Relaxed crystal structures

Ti8O2N3 (C2/m), relaxed in r2SCAN:
{"group": "C2/m", "cell": {"a": 10.31, "b": 5.907, "c": 5.215, "beta": 110.46}, "sites": [["Ti", "4i", 0.122, 0, 0.754], ["Ti", "4i", 0.3768, 0, 0.2635], ["Ti", "8j", 0.1193, 0.2503, 0.2472], ["O", "4i", 0.2486, 0, 0.5014], ["N", "2a", 0, 0, 0], ["N", "4h", 0, 0.2463, 0.5]]}

Ti3VGa2N2 (P3m1), relaxed in r2SCAN:
{"group": "P3m1", "cell": {"a": 2.975, "c": 13.148}, "sites": [["Ti", "1a", 0, 0, 0], ["Ti", "1a", 0, 0, 0.3298], ["Ti", "1b", "1/3", "2/3", 0.5069], ["V", "1b", "1/3", "2/3", 0.8305], ["Ga", "1a", 0, 0, 0.6719], ["Ga", "1b", "1/3", "2/3", 0.165], ["N", "1c", "2/3", "1/3", 0.4181], ["N", "1c", "2/3", "1/3", 0.9136]]}
